Relaxed structures: P-6m2 WC(10-10) on I4/mmm Gd2BiO2(103)

12 cells of WC(10-10) on 3 of Gd2BiO2(103), with [1-21-2] along [3-3-1]; the film is strained by +2.8% and +2.3% in the plane and −1.5% along its normal. The learned potential PET-MAD placed the film on the substrate, for up to three pairs of terminations. DFT then relaxed up to 6 Å on each side of the interface, with the rest of the substrate held and the rest of the film rigid, and the same atoms of each slab alone.

The strained slab of P-6m2 WC(10-10) alone (60 C and 60 W atoms), relaxed in r2SCAN+rVV10:
120
Lattice="-5.8231 -8.919 0 5.8231 -8.919 0 0 0 24" pbc="T T F"
C 0.002 -15.102 6.795
C -2.91 -12.13 6.795
C 0.002 -12.13 6.795
C 2.913 -12.13 6.795
C -2.91 -9.156 6.795
C 0.002 -9.156 6.795
C 2.913 -9.157 6.795
C -2.91 -6.183 6.794
C 0.002 -6.184 6.795
C 2.913 -6.184 6.794
C 0.002 -3.211 6.795
C 0.002 -0.237 6.795
W -1.456 -13.617 7.357
W 1.456 -13.617 7.357
W -4.367 -10.643 7.357
W -1.456 -10.644 7.357
W 1.456 -10.643 7.357
W 4.367 -10.644 7.357
W -4.366 -7.67 7.357
W -1.455 -7.671 7.357
W 1.457 -7.671 7.357
W 4.368 -7.671 7.357
W -1.456 -4.698 7.357
W 1.456 -4.698 7.357
C 0 -16.588 9.061
C 0 -13.615 9.061
C -2.911 -10.642 9.061
C 0 -10.642 9.061
C 2.912 -10.642 9.061
C -2.911 -7.67 9.061
C 0 -7.669 9.061
C 2.912 -7.669 9.061
C -2.911 -4.696 9.061
C 0 -4.696 9.061
C 2.912 -4.696 9.061
C 0 -1.723 9.061
W -1.455 -15.102 9.863
W 1.457 -15.102 9.863
W -1.455 -12.129 9.863
W 1.457 -12.129 9.863
W -4.367 -9.156 9.863
W -1.455 -9.156 9.863
W 1.457 -9.156 9.863
W 4.368 -9.156 9.863
W -1.455 -6.183 9.863
W 1.457 -6.183 9.863
W -1.455 -3.21 9.863
W 1.457 -3.21 9.863
C 0.001 -15.101 11.529
C -2.911 -12.128 11.529
C 0 -12.128 11.529
C 2.912 -12.128 11.529
C -2.911 -9.155 11.529
C 0 -9.155 11.529
C 2.912 -9.155 11.529
C -2.911 -6.182 11.529
C 0 -6.182 11.529
C 2.912 -6.182 11.529
C 0 -3.209 11.529
C 0 -0.236 11.529
W -1.456 -13.615 12.349
W 1.456 -13.615 12.349
W -4.367 -10.642 12.349
W -1.456 -10.642 12.349
W 1.456 -10.642 12.349
W 4.367 -10.642 12.349
W -4.367 -7.669 12.349
W -1.456 -7.669 12.349
W 1.456 -7.669 12.349
W 4.367 -7.669 12.349
W -1.456 -4.696 12.349
W 1.456 -4.696 12.349
C -0.005 -16.587 14.003
C -0.005 -13.615 14.003
C -2.916 -10.642 14.003
C -0.005 -10.642 14.003
C 2.907 -10.642 14.003
C -2.917 -7.669 14.003
C -0.005 -7.669 14.003
C 2.907 -7.669 14.003
C -2.917 -4.696 14.003
C -0.005 -4.696 14.003
C 2.907 -4.696 14.003
C -0.005 -1.723 14.003
W -1.457 -15.102 14.844
W 1.454 -15.102 14.844
W -1.457 -12.129 14.844
W 1.454 -12.129 14.844
W -4.369 -9.156 14.844
W -1.457 -9.156 14.844
W 1.454 -9.156 14.844
W 4.366 -9.156 14.844
W -1.457 -6.183 14.844
W 1.454 -6.183 14.844
W -1.457 -3.21 14.844
W 1.454 -3.21 14.844
C -0.004 -15.102 16.545
C -2.915 -12.129 16.545
C -0.004 -12.129 16.545
C 2.908 -12.129 16.545
C -2.915 -9.156 16.545
C -0.004 -9.156 16.545
C 2.908 -9.156 16.545
C -2.915 -6.183 16.545
C -0.004 -6.183 16.545
C 2.908 -6.183 16.545
C -0.004 -3.21 16.545
C -0.004 -0.237 16.545
W -1.459 -13.616 17.216
W 1.452 -13.616 17.216
W -4.371 -10.643 17.216
W -1.459 -10.643 17.216
W 1.452 -10.643 17.216
W 4.364 -10.643 17.216
W -4.371 -7.67 17.216
W -1.459 -7.67 17.216
W 1.452 -7.67 17.216
W 4.364 -7.67 17.216
W -1.459 -4.697 17.216
W 1.452 -4.697 17.216
